Relaxed structures: P-1 In4Sn3O12(01-1) on P-3m1 Hf2N2S(0001)

1 cell of In4Sn3O12(01-1) on 7 of Hf2N2S(0001), with [100] along [1-100]; the film is strained by +0.1% and −1.2% in the plane and +0.8% along its normal. The learned potential PET-MAD placed the film on the substrate, for up to three pairs of terminations. DFT then relaxed up to 6 Å on each side of the interface, with the rest of the substrate held and the rest of the film rigid, and the same atoms of each slab alone.

The interface (56 Hf, 32 In, 56 N, 96 O, 28 S and 24 Sn atoms), relaxed in r2SCAN+rVV10:
292
Lattice="0 6.1848 0 -12.4978 -3.0924 0 0 0 61.44" pbc="T T F"
N -8.928 -1.029 6.634
N -5.357 -1.029 6.634
N -10.713 2.063 6.634
N -7.142 2.063 6.634
N -3.571 2.063 6.634
N -0.001 2.063 6.634
N -1.786 5.155 6.634
Hf -10.713 -2.061 7.167
Hf -8.928 1.032 7.167
Hf -5.357 1.032 7.167
Hf -1.786 1.032 7.167
Hf -7.142 4.124 7.167
Hf -3.571 4.124 7.167
Hf -0.001 4.124 7.167
S -12.496 -3.09 9.061
S -10.711 0.003 9.061
S -7.14 0.003 9.061
S -3.57 0.003 9.061
S -8.926 3.095 9.061
S -5.355 3.095 9.061
S -1.784 3.095 9.061
Hf -8.928 -1.031 10.946
Hf -5.357 -1.031 10.946
Hf -10.714 2.062 10.946
Hf -7.143 2.062 10.946
Hf -3.572 2.062 10.946
Hf -0.001 2.062 10.946
Hf -1.787 5.154 10.946
N -10.712 -2.062 11.396
N -8.927 1.031 11.396
N -5.356 1.031 11.396
N -1.785 1.031 11.396
N -7.142 4.123 11.396
N -3.571 4.123 11.396
N 0 4.123 11.396
N -8.927 -1.031 13.116
N -5.356 -1.031 13.116
N -10.712 2.062 13.116
N -7.142 2.062 13.116
N -3.571 2.062 13.116
N 0 2.062 13.116
N -1.785 5.154 13.116
Hf -10.712 -2.062 13.561
Hf -8.927 1.031 13.561
Hf -5.356 1.031 13.561
Hf -1.785 1.031 13.561
Hf -7.142 4.123 13.561
Hf -3.571 4.123 13.561
Hf 0 4.123 13.561
S -10.712 0 15.453
S -7.142 0 15.453
S -3.571 0 15.453
S 0 0 15.453
S -8.927 3.092 15.453
S -5.356 3.092 15.453
S -1.785 3.092 15.453
Hf -8.927 -1.031 17.345
Hf -5.356 -1.031 17.345
Hf -10.712 2.062 17.345
Hf -7.142 2.062 17.345
Hf -3.571 2.062 17.345
Hf 0 2.062 17.345
Hf -1.785 5.154 17.345
N -10.712 -2.062 17.79
N -8.927 1.031 17.79
N -5.356 1.031 17.79
N -1.785 1.031 17.79
N -7.142 4.123 17.79
N -3.571 4.123 17.79
N 0 4.123 17.79
N -8.927 -1.031 19.51
N -5.356 -1.031 19.51
N -10.712 2.062 19.51
N -7.142 2.062 19.51
N -3.571 2.062 19.51
N 0 2.062 19.51
N -1.785 5.154 19.51
Hf -10.712 -2.062 19.955
Hf -8.927 1.031 19.955
Hf -5.356 1.031 19.955
Hf -1.785 1.031 19.955
Hf -7.142 4.123 19.955
Hf -3.571 4.123 19.955
Hf 0 4.123 19.955
S -10.712 0 21.847
S -7.142 0 21.847
S -3.571 0 21.847
S 0 0 21.847
S -8.927 3.092 21.847
S -5.356 3.092 21.847
S -1.785 3.092 21.847
Hf -8.927 -1.031 23.739
Hf -5.356 -1.031 23.739
Hf -10.712 2.062 23.739
Hf -7.142 2.062 23.739
Hf -3.571 2.062 23.739
Hf 0 2.062 23.739
Hf -1.785 5.154 23.739
N -10.712 -2.062 24.183
N -8.927 1.031 24.183
N -5.356 1.031 24.183
N -1.785 1.031 24.183
N -7.142 4.123 24.183
N -3.571 4.123 24.183
N 0 4.123 24.183
N -8.93 -1.022 25.891
N -5.335 -1.021 25.903
N -3.563 2.045 25.911
N -10.719 2.063 25.9
N -7.144 2.074 25.9
N -0.01 2.05 25.904
N -1.791 5.15 25.908
Hf -10.706 -2.062 26.339
Hf -8.922 1.037 26.345
Hf -1.784 1.021 26.345
Hf -0.004 4.118 26.339
Hf -5.369 1.04 26.352
Hf -7.135 4.14 26.355
Hf -3.576 4.11 26.351
S -10.765 0.007 28.193
S -7.104 -0.009 28.181
S -5.312 3.095 28.225
S -8.967 3.153 28.225
S -3.488 -0.04 28.347
S -1.806 3.1 28.266
S -0.019 6.131 28.286
Hf -12.489 -1.007 29.946
Hf -8.913 -0.968 30.077
Hf -5.328 -1.013 30.188
Hf -3.592 1.976 30.175
Hf -10.701 2.053 30.175
Hf -7.168 2.067 30.158
N -8.968 1.042 30.306
Hf -1.791 5.122 30.288
N -5.386 1.05 30.538
N -7.083 4.165 30.588
N -10.811 -1.981 30.684
N -1.638 1.091 30.741
N -3.563 3.979 30.705
N -0.03 4.04 30.769
O -8.9 -0.916 32.136
O -7.353 1.944 32.228
O -5.133 -0.88 32.336
O -10.47 2.072 32.276
O -3.618 1.828 32.45
O -2.123 5.302 32.408
Sn -10.499 -2.087 32.858
Sn -1.744 1.066 32.94
Sn -3.658 3.944 32.915
In -7.136 4.159 32.865
In -12.417 1.248 33.033
In -5.584 1.062 33.074
In -8.957 0.949 33.247
O -12.384 -2.739 33.298
O -1.538 3.008 33.5
O -10.959 -0.28 33.655
O -5.505 3.149 33.754
O -8.857 3.442 33.974
O -7.224 -0.158 34.071
O -3.481 4.325 34.901
O -1.956 0.751 34.971
O -5.136 0.914 35.232
O -12.439 1.361 35.25
O -9.342 1.164 35.374
O -10.905 -2.351 35.657
In -1.804 3.266 35.71
In -10.895 -0.173 35.819
In -5.16 3.007 35.883
Sn -9.01 3.079 35.979
Sn -0.29 0.095 36.072
Sn -7.026 0.173 36.059
In -3.601 -0.047 36.2
O -7.136 2.257 36.273
O -8.526 -1.174 36.509
O -5.577 -1.283 36.699
O -0.385 2.112 36.746
O -3.354 2.334 36.873
O -1.87 5.144 36.959
O -10.722 0.059 37.913
O -9.236 2.871 37.996
O -12.22 3.076 38.114
O -7.022 0.26 38.173
O -4.066 0.165 38.366
O -5.468 2.912 38.59
In -8.991 -0.957 38.674
Sn -5.565 -1.187 38.819
Sn -12.32 -1.095 38.785
Sn -3.6 2.099 38.9
In -7.434 2.159 38.996
In -1.723 5.363 39.042
O -1.709 1.342 39.229
In -10.782 1.93 39.16
O -3.272 4.016 39.502
O -0.199 3.832 39.575
O -7.444 4.242 39.647
O -10.661 -1.719 39.871
O -9.056 0.893 39.975
O -5.371 -0.878 40.828
O -3.76 1.74 40.933
O -6.976 1.955 41.158
O -1.73 5.462 41.236
O -11.158 2.186 41.306
O -0.219 1.766 41.576
In -3.644 4.274 41.648
In -0.206 3.93 41.768
In -6.992 4.04 41.81
Sn -10.825 -2.082 41.905
Sn -2.106 1.113 42.024
Sn -8.856 1.202 41.986
In -5.429 0.972 42.131
O -8.959 3.288 42.217
O -10.358 -0.146 42.436
O -7.402 -0.245 42.63
O -2.206 3.127 42.693
O -5.188 3.327 42.807
O -3.7 -0.044 42.899
O -11.056 -2.303 43.943
O -0.043 4.163 43.86
O -1.541 0.995 44.061
O -8.841 1.272 44.12
O -5.886 1.177 44.313
O -7.287 3.923 44.537
In -10.81 0.054 44.621
Sn -1.641 3.009 44.731
Sn -7.385 -0.175 44.766
Sn -5.42 3.11 44.847
In -9.253 3.17 44.943
In -3.542 0.19 44.989
In -0.103 6.034 45.107
O -3.528 2.354 45.176
O -5.091 -1.158 45.449
O -2.018 4.844 45.522
O -9.264 -0.931 45.594
O -12.48 -0.707 45.818
O -10.875 1.904 45.922
O -7.19 0.133 46.775
O -5.579 2.752 46.88
O -8.795 2.967 47.105
O -3.549 0.289 47.182
O -0.479 0.105 47.253
O -2.038 2.777 47.522
In -5.463 -0.9 47.595
In -2.026 4.941 47.715
In -8.811 -1.133 47.757
Sn -0.147 2.022 47.852
Sn -10.675 2.214 47.932
Sn -3.926 2.124 47.971
In -7.248 1.984 48.078
O -10.779 -1.886 48.164
O -12.177 0.866 48.383
O -9.221 0.767 48.577
O -4.025 4.138 48.64
O -5.519 0.968 48.846
O -7.007 4.338 48.754
O -1.876 5.153 49.795
O -0.399 1.804 49.887
O -3.405 1.994 50.017
O -10.648 2.307 50.06
O -7.654 2.205 50.234
O -9.128 -1.219 50.402
In -0.11 4.171 50.539
Sn -3.455 4.018 50.634
Sn -9.156 0.856 50.745
Sn -7.261 4.168 50.779
In -11.071 -1.965 50.861
In -5.427 1.213 50.967
In -1.963 0.868 51.067
O -5.308 3.417 51.267
O -6.981 -0.107 51.411
O -3.813 -0.368 51.507
O -11.099 0.127 51.569
O -1.821 3.319 51.745
O -0.278 5.997 51.801
O -8.995 1.207 52.745
O -7.491 3.718 52.707
O -10.707 -2.154 52.961
O -5.324 1.326 53.134
O -2.333 1.096 53.304
In -3.844 -0.34 53.672
In -10.618 -0.035 53.745
In -7.329 0.195 53.748
Sn -12.457 -3.04 53.789
Sn -1.853 3.039 53.754
Sn -5.833 3.184 53.781
O -3.77 3.646 53.927
In -9.084 3.113 54.023
O -0.119 2.109 54.331
O -1.483 4.957 54.315
O -5.734 -1.044 54.379
O -8.935 -0.939 54.618
O -10.995 1.946 54.555
O -7.285 2.158 54.821

The strained slab of P-1 In4Sn3O12(01-1) alone (32 In, 96 O and 24 Sn atoms), relaxed in r2SCAN+rVV10:
152
Lattice="0 6.1848 0 -12.4978 -3.0924 0 0 0 36" pbc="T T F"
O -8.964 -1.139 6.561
O -5.261 -0.911 6.82
O -7.302 1.969 6.756
O -10.493 2.083 7.011
O -3.619 2.04 7.061
O -2.304 5.375 7.079
O -12.474 -2.62 7.447
In -7.163 4.097 7.357
Sn -10.409 -2.156 7.625
In -8.905 0.833 7.631
In -5.621 1.072 7.638
Sn -1.886 1.092 7.626
Sn -3.808 4.087 7.599
In -12.37 1.363 7.715
O -1.381 3.03 8.07
O -10.908 -0.294 8.255
O -5.545 3.195 8.429
O -7.244 -0.179 8.637
O -8.742 3.501 8.679
O -1.917 0.809 9.629
O -3.463 4.321 9.575
O -5.132 0.904 9.805
O -12.418 1.41 9.872
O -9.262 1.14 9.969
O -10.931 -2.39 10.107
In -1.774 3.266 10.308
In -10.813 -0.177 10.417
In -5.167 2.996 10.523
Sn -7.08 0.175 10.63
Sn -8.976 3.045 10.601
Sn -0.289 0.112 10.745
In -3.628 -0.045 10.838
O -7.111 2.245 10.968
O -8.577 -1.178 11.142
O -5.598 -1.273 11.316
O -0.339 2.133 11.364
O -3.336 2.327 11.493
O -1.863 5.159 11.581
O -10.719 0.066 12.535
O -9.233 2.878 12.618
O -12.217 3.083 12.737
O -7.019 0.268 12.796
O -4.064 0.173 12.989
O -5.465 2.919 13.212
In -8.988 -0.95 13.297
Sn -5.562 -1.179 13.441
Sn -12.317 -1.087 13.407
Sn -3.597 2.106 13.523
In -7.431 2.166 13.619
In -1.72 5.371 13.665
In -10.779 1.937 13.783
O -1.706 1.35 13.852
O -3.269 4.023 14.124
O -0.196 3.84 14.197
O -7.441 4.25 14.269
O -10.658 -1.711 14.493
O -9.053 0.9 14.598
O -5.368 -0.87 15.45
O -3.757 1.748 15.555
O -6.973 1.963 15.781
O -11.155 2.193 15.929
O -1.727 5.469 15.858
O -0.216 1.773 16.198
In -3.641 4.281 16.27
In -0.203 3.938 16.391
In -6.989 4.048 16.433
Sn -10.823 -2.075 16.527
Sn -2.103 1.12 16.646
Sn -8.853 1.21 16.608
In -5.426 0.98 16.754
O -8.957 3.295 16.84
O -10.355 -0.138 17.058
O -7.399 -0.237 17.253
O -2.203 3.134 17.315
O -5.185 3.334 17.43
O -3.697 -0.036 17.521
O -0.04 4.17 18.482
O -11.053 -2.295 18.565
O -1.538 1.002 18.684
O -8.838 1.279 18.743
O -5.883 1.184 18.936
In -10.807 0.062 19.244
O -7.284 3.93 19.159
Sn -7.382 -0.168 19.388
Sn -1.639 3.017 19.354
Sn -5.417 3.118 19.47
In -3.539 0.197 19.612
In -9.251 3.177 19.566
In -0.1 6.041 19.73
O -3.525 2.361 19.799
O -5.088 -1.15 20.071
O -2.015 4.851 20.144
O -9.261 -0.923 20.216
O -12.477 -0.7 20.44
O -10.872 1.912 20.545
O -7.187 0.141 21.397
O -5.576 2.759 21.502
O -8.792 2.974 21.728
O -3.546 0.296 21.805
O -0.476 0.112 21.876
O -2.035 2.785 22.145
In -5.461 -0.892 22.217
In -2.023 4.949 22.338
In -8.808 -1.126 22.379
Sn -0.144 2.029 22.474
Sn -3.923 2.132 22.593
Sn -10.672 2.221 22.555
In -7.245 1.991 22.701
O -10.776 -1.878 22.786
O -12.174 0.873 23.005
O -9.218 0.774 23.199
O -4.022 4.146 23.262
O -7.005 4.346 23.377
O -5.516 0.975 23.468
O -1.873 5.16 24.417
O -0.396 1.811 24.509
O -3.402 2.001 24.64
O -10.645 2.314 24.683
O -7.651 2.213 24.856
O -9.125 -1.212 25.025
In -0.107 4.179 25.162
Sn -3.452 4.025 25.257
Sn -9.154 0.864 25.367
Sn -7.258 4.175 25.401
In -11.068 -1.958 25.483
In -5.424 1.221 25.59
In -1.96 0.875 25.69
O -5.305 3.425 25.889
O -6.978 -0.099 26.034
O -3.81 -0.361 26.129
O -11.097 0.135 26.191
O -1.818 3.327 26.368
O -0.275 6.004 26.423
O -7.488 3.726 27.33
O -8.992 1.215 27.368
O -10.704 -2.147 27.583
O -5.321 1.333 27.756
O -2.33 1.104 27.927
In -3.841 -0.333 28.294
Sn -12.454 -3.033 28.411
In -10.615 -0.027 28.368
In -7.326 0.202 28.37
Sn -1.85 3.047 28.376
Sn -5.83 3.192 28.404
O -3.767 3.654 28.549
In -9.081 3.121 28.645
O -1.48 4.964 28.938
O -5.731 -1.037 29.002
O -0.116 2.117 28.953
O -8.932 -0.931 29.241
O -10.993 1.954 29.178
O -7.282 2.165 29.444

The interface (56 Hf, 32 In, 56 N, 96 O, 28 S and 24 Sn atoms), relaxed in r2SCAN+rVV10:
292
Lattice="0 6.1848 0 -12.4978 -3.0924 0 0 0 61.44" pbc="T T F"
N -8.928 -1.029 6.668
N -5.357 -1.029 6.668
N -10.713 2.063 6.668
N -7.142 2.063 6.668
N -3.571 2.063 6.668
N -0.001 2.063 6.668
N -1.786 5.155 6.668
Hf -10.713 -2.061 7.201
Hf -8.928 1.032 7.201
Hf -5.357 1.032 7.201
Hf -1.786 1.032 7.201
Hf -7.142 4.124 7.201
Hf -3.571 4.124 7.201
Hf -0.001 4.124 7.201
S -12.496 -3.09 9.096
S -10.711 0.003 9.096
S -7.14 0.003 9.096
S -3.57 0.003 9.096
S -8.926 3.095 9.096
S -5.355 3.095 9.096
S -1.784 3.095 9.096
Hf -8.928 -1.031 10.98
Hf -5.357 -1.031 10.98
Hf -10.714 2.062 10.98
Hf -7.143 2.062 10.98
Hf -3.572 2.062 10.98
Hf -0.001 2.062 10.98
Hf -1.787 5.154 10.98
N -10.712 -2.062 11.43
N -8.927 1.031 11.43
N -5.356 1.031 11.43
N -1.785 1.031 11.43
N -7.142 4.123 11.43
N -3.571 4.123 11.43
N 0 4.123 11.43
N -8.927 -1.031 13.15
N -5.356 -1.031 13.15
N -10.712 2.062 13.15
N -7.142 2.062 13.15
N -3.571 2.062 13.15
N 0 2.062 13.15
N -1.785 5.154 13.15
Hf -10.712 -2.062 13.595
Hf -8.927 1.031 13.595
Hf -5.356 1.031 13.595
Hf -1.785 1.031 13.595
Hf -7.142 4.123 13.595
Hf -3.571 4.123 13.595
Hf 0 4.123 13.595
S -10.712 0 15.487
S -7.142 0 15.487
S -3.571 0 15.487
S 0 0 15.487
S -8.927 3.092 15.487
S -5.356 3.092 15.487
S -1.785 3.092 15.487
Hf -8.927 -1.031 17.379
Hf -5.356 -1.031 17.379
Hf -10.712 2.062 17.379
Hf -7.142 2.062 17.379
Hf -3.571 2.062 17.379
Hf 0 2.062 17.379
Hf -1.785 5.154 17.379
N -10.712 -2.062 17.824
N -8.927 1.031 17.824
N -5.356 1.031 17.824
N -1.785 1.031 17.824
N -7.142 4.123 17.824
N -3.571 4.123 17.824
N 0 4.123 17.824
N -8.927 -1.031 19.544
N -5.356 -1.031 19.544
N -10.712 2.062 19.544
N -7.142 2.062 19.544
N -3.571 2.062 19.544
N 0 2.062 19.544
N -1.785 5.154 19.544
Hf -10.712 -2.062 19.989
Hf -8.927 1.031 19.989
Hf -5.356 1.031 19.989
Hf -1.785 1.031 19.989
Hf -7.142 4.123 19.989
Hf -3.571 4.123 19.989
Hf 0 4.123 19.989
S -10.712 0 21.881
S -7.142 0 21.881
S -3.571 0 21.881
S 0 0 21.881
S -8.927 3.092 21.881
S -5.356 3.092 21.881
S -1.785 3.092 21.881
Hf -8.927 -1.031 23.773
Hf -5.356 -1.031 23.773
Hf -10.712 2.062 23.773
Hf -7.142 2.062 23.773
Hf -3.571 2.062 23.773
Hf 0 2.062 23.773
Hf -1.785 5.154 23.773
N -10.712 -2.062 24.218
N -8.927 1.031 24.218
N -5.356 1.031 24.218
N -1.785 1.031 24.218
N -7.142 4.123 24.218
N -3.571 4.123 24.218
N 0 4.123 24.218
N -12.479 -1.021 25.935
N -8.93 -1.037 25.941
N -5.366 -1.03 25.936
N -10.703 2.048 25.944
N -7.149 2.046 25.944
N -3.577 2.076 25.926
N -1.789 5.164 25.93
Hf -10.718 -2.072 26.383
Hf -8.927 1.019 26.38
Hf -5.346 1.03 26.377
Hf -1.782 1.045 26.387
Hf -7.145 4.115 26.376
Hf -3.567 4.133 26.382
Hf -0.011 4.132 26.383
S -3.604 0.07 28.245
S -12.467 3.099 28.241
S -1.748 3.085 28.22
S -7.174 -0.078 28.338
S -8.932 3.093 28.309
S -5.415 3.102 28.25
S -10.632 -0.027 28.36
Hf -7.119 2.041 30.005
Hf -1.799 5.164 30.126
Hf -12.479 -1.007 30.192
Hf -5.345 -1.041 30.229
Hf -10.719 1.986 30.191
Hf -3.583 2.128 30.171
Hf -8.941 -1.084 30.32
N -3.597 4.168 30.35
N -1.74 1.068 30.623
N -0.01 4.15 30.556
N -10.73 -2.185 30.668
N -5.45 1.073 30.695
N -8.795 1.075 30.795
N -7.176 4 30.884
O -3.559 2.228 32.208
O -1.886 4.975 32.206
O -5.193 -1.147 32.341
O -9.157 -0.96 32.434
O -12.336 -0.821 32.372
O -10.806 1.728 32.498
In -10.79 -2.262 32.913
In -1.789 1.121 32.868
Sn -8.908 0.996 33
In -5.15 0.958 32.993
Sn -0.221 4.155 33.077
Sn -7.051 4.292 33.082
In -3.561 4.093 33.285
O -7.087 0.197 33.433
O -8.553 2.936 33.505
O -0.24 0.004 33.81
O -5.674 2.832 33.781
O -3.36 0.188 33.977
O -1.794 3.032 34.023
O -10.643 -2.016 34.979
O -9.218 0.786 35.022
O -12.123 0.979 35.116
O -7.051 4.361 35.237
O -4.063 4.24 35.438
O -5.424 0.835 35.682
In -8.953 3.143 35.745
Sn -12.263 2.984 35.83
Sn -5.58 2.919 35.878
Sn -3.563 -0.004 35.987
In -7.405 0.077 36.049
In -1.662 3.252 36.1
In -10.745 -0.159 36.222
O -1.652 5.415 36.262
O -0.148 1.724 36.627
O -3.186 1.895 36.584
O -7.428 2.15 36.715
O -10.618 2.36 36.928
O -9.034 -1.189 37.042
O -5.333 3.218 37.882
O -3.722 -0.349 37.986
O -6.937 -0.134 38.212
O -1.691 3.373 38.289
O -11.12 0.097 38.36
O -0.181 5.862 38.629
In -3.606 2.185 38.701
In -0.168 1.841 38.822
In -6.954 1.951 38.864
Sn -8.818 -0.887 39.039
Sn -10.787 2.014 38.958
Sn -2.068 5.208 39.077
In -5.391 -1.117 39.185
O -8.921 1.199 39.271
O -10.32 -2.235 39.489
O -2.168 1.038 39.746
O -7.364 3.851 39.684
O -5.15 1.238 39.861
O -3.662 4.052 39.953
O -0.005 2.074 40.913
O -11.018 1.793 40.996
O -1.503 5.091 41.115
O -8.803 -0.817 41.174
O -5.848 -0.912 41.367
O -7.249 1.834 41.59
In -10.772 -2.034 41.675
Sn -1.603 0.92 41.785
Sn -7.346 3.921 41.819
Sn -5.382 1.021 41.901
In -9.215 1.081 41.997
In -3.504 4.286 42.043
O -3.49 0.265 42.23
In -0.065 3.945 42.161
O -5.053 2.938 42.502
O -1.98 2.755 42.575
O -9.226 3.165 42.647
O -12.442 -2.796 42.871
O -10.837 -0.185 42.976
O -7.152 4.229 43.828
O -5.541 0.663 43.933
O -8.757 0.878 44.159
O -3.511 4.384 44.236
O -0.441 4.201 44.307
O -2 0.689 44.576
In -5.425 3.196 44.648
In -1.987 2.853 44.769
In -8.773 2.963 44.81
Sn -0.109 6.118 44.905
Sn -3.887 0.035 45.024
Sn -10.637 0.125 44.986
In -7.21 -0.105 45.132
O -10.741 2.21 45.218
O -12.139 -1.223 45.436
O -9.183 -1.322 45.631
O -3.987 2.049 45.693
O -6.969 2.249 45.808
O -5.481 -1.121 45.899
O -1.824 3.085 46.86
O -0.339 5.897 46.943
O -3.322 -0.083 47.062
O -10.622 0.194 47.121
O -7.667 0.099 47.314
O -9.068 2.846 47.537
In -0.093 2.069 47.622
Sn -3.423 1.932 47.732
Sn -9.166 -1.253 47.766
Sn -7.201 2.033 47.848
In -11.035 2.092 47.944
In -5.323 -0.888 47.99
In -1.885 4.956 48.108
O -5.309 1.276 48.177
O -6.872 3.95 48.449
O -3.799 3.766 48.522
O -11.045 -2.008 48.594
O -1.764 1.308 48.818
O -0.158 3.919 48.923
O -8.953 -0.969 49.767
O -7.365 1.665 49.875
O -10.605 1.876 50.108
O -5.331 -0.775 50.199
O -2.251 5.261 50.242
O -3.853 1.737 50.507
In -7.21 4.214 50.58
In -10.592 -2.234 50.72
Sn -1.944 1.009 50.843
In -3.761 3.886 50.764
Sn -0.003 4.254 50.945
In -9.046 0.889 51.038
Sn -5.718 1.063 50.999
O -0.069 0.169 51.189
O -1.487 2.938 51.376
O -10.919 -0.337 51.561
O -5.846 3.079 51.701
O -8.774 3.188 51.699
O -7.389 -0.125 51.842
O -2.188 0.846 52.846
O -3.65 4.104 52.85
O -5.261 0.922 52.998
O -12.358 1.213 53.041
O -10.878 -2.472 53.446
O -9.504 1.105 53.467
Sn -10.956 -0.361 53.623
Sn -8.954 3.066 53.701
In -0.439 0.039 53.779
Sn -5.235 2.991 53.754
In -1.951 3.122 53.815
In -7.174 0.039 53.933
In -3.703 -0.115 54.067
O -7.176 2.229 54.314
O -8.849 -1.222 54.384
O -5.62 -1.311 54.523
O -0.195 2.104 54.512
O -3.708 2.109 54.766
O -1.942 5.094 54.785

The strained slab of P-1 In4Sn3O12(01-1) alone (32 In, 96 O and 24 Sn atoms), relaxed in r2SCAN+rVV10:
152
Lattice="0 6.1848 0 -12.4978 -3.0924 0 0 0 35.84" pbc="T T F"
O -3.55 2.045 6.547
O -1.767 5.034 6.558
O -5.285 -1.157 6.816
O -12.385 -0.816 6.803
O -9.177 -0.896 6.949
O -10.82 1.828 7.034
In -1.79 1.077 7.267
In -10.828 -2.164 7.388
In -3.528 4.017 7.513
In -5.049 0.91 7.551
Sn -9.028 0.986 7.617
Sn -0.253 4.156 7.583
Sn -7.01 4.394 7.711
O -8.459 2.941 7.775
O -7.109 0.319 7.874
O -0.241 0.052 8.343
O -5.631 2.822 8.298
O -3.297 0.11 8.482
O -1.841 3.045 8.483
O -10.588 -2.01 9.478
O -9.213 0.88 9.617
O -12.134 0.977 9.622
O -7.077 4.381 9.761
O -4.018 4.211 9.953
O -5.418 0.781 10.141
Sn -12.267 2.99 10.328
In -8.945 3.161 10.303
Sn -5.482 2.876 10.382
Sn -3.545 -0.053 10.481
In -7.396 0.097 10.606
In -1.725 3.256 10.569
In -10.778 -0.164 10.746
O -1.636 5.41 10.816
O -0.161 1.733 11.125
O -3.242 1.883 11.076
O -7.383 2.17 11.217
O -10.627 2.392 11.453
O -9.037 -1.166 11.559
O -5.334 3.222 12.398
O -3.723 -0.344 12.503
O -6.938 -0.129 12.729
O -1.692 3.377 12.806
O -11.12 0.101 12.876
O -0.182 5.866 13.146
In -3.607 2.189 13.218
In -0.169 1.845 13.338
In -6.955 1.956 13.38
Sn -10.788 2.018 13.475
Sn -8.819 -0.882 13.556
Sn -2.069 5.213 13.594
In -5.392 -1.112 13.701
O -8.922 1.203 13.787
O -10.321 -2.23 14.006
O -7.365 3.856 14.2
O -2.169 1.042 14.263
O -5.151 1.242 14.378
O -3.663 4.057 14.469
O -0.006 2.078 15.43
O -11.018 1.798 15.513
O -1.504 5.095 15.631
O -8.804 -0.813 15.69
O -5.849 -0.908 15.883
O -7.25 1.839 16.107
In -10.773 -2.03 16.191
Sn -1.604 0.925 16.302
Sn -7.347 3.925 16.336
Sn -5.382 1.026 16.417
In -9.216 1.085 16.513
In -3.505 4.29 16.559
O -3.491 0.269 16.746
In -0.066 3.949 16.677
O -5.054 2.942 17.019
O -1.981 2.759 17.092
O -9.226 3.169 17.164
O -12.443 -2.792 17.388
O -10.838 -0.18 17.492
O -7.153 4.234 18.345
O -5.542 0.667 18.45
O -8.758 0.882 18.675
O -0.442 4.205 18.823
O -3.512 4.389 18.753
O -2.001 0.693 19.092
In -5.426 3.201 19.165
In -1.988 2.857 19.285
In -8.774 2.967 19.327
Sn -0.11 6.122 19.422
Sn -3.888 0.04 19.541
Sn -10.638 0.129 19.503
In -7.211 -0.101 19.648
O -10.742 2.215 19.734
O -12.14 -1.219 19.953
O -9.184 -1.318 20.147
O -3.988 2.054 20.21
O -6.97 2.253 20.325
O -5.482 -1.117 20.416
O -1.825 3.09 21.377
O -0.34 5.902 21.46
O -3.323 -0.078 21.578
O -10.623 0.198 21.637
O -7.668 0.104 21.83
In -0.094 2.074 22.138
O -9.069 2.85 22.054
Sn -3.424 1.936 22.248
Sn -9.167 -1.248 22.283
Sn -7.202 2.037 22.364
In -5.324 -0.883 22.506
In -11.036 2.097 22.46
In -1.885 4.961 22.624
O -5.31 1.281 22.693
O -3.8 3.771 23.039
O -6.873 3.954 22.966
O -11.046 -2.004 23.111
O -1.765 1.312 23.335
O -0.159 3.923 23.439
O -8.954 -0.965 24.283
O -7.366 1.669 24.391
O -10.606 1.88 24.625
O -5.332 -0.771 24.715
O -2.251 5.265 24.758
O -3.854 1.741 25.024
In -7.211 4.219 25.096
In -10.593 -2.229 25.236
In -3.762 3.891 25.281
Sn -1.945 1.014 25.36
Sn -5.719 1.068 25.515
Sn -0.004 4.259 25.462
In -9.047 0.893 25.554
O -0.07 0.173 25.706
O -1.488 2.942 25.892
O -10.92 -0.332 26.077
O -5.847 3.083 26.217
O -8.775 3.192 26.215
O -7.39 -0.121 26.358
O -2.189 0.85 27.363
O -3.651 4.109 27.367
O -5.261 0.926 27.515
O -12.358 1.217 27.557
O -10.879 -2.467 27.962
O -9.505 1.109 27.983
Sn -10.957 -0.357 28.14
Sn -8.955 3.07 28.217
In -0.44 0.044 28.296
Sn -5.236 2.995 28.271
In -1.952 3.126 28.331
In -7.175 0.043 28.45
In -3.704 -0.111 28.584
O -7.177 2.234 28.831
O -8.85 -1.217 28.901
O -5.621 -1.307 29.04
O -0.196 2.108 29.028
O -3.709 2.113 29.282
O -1.943 5.099 29.302
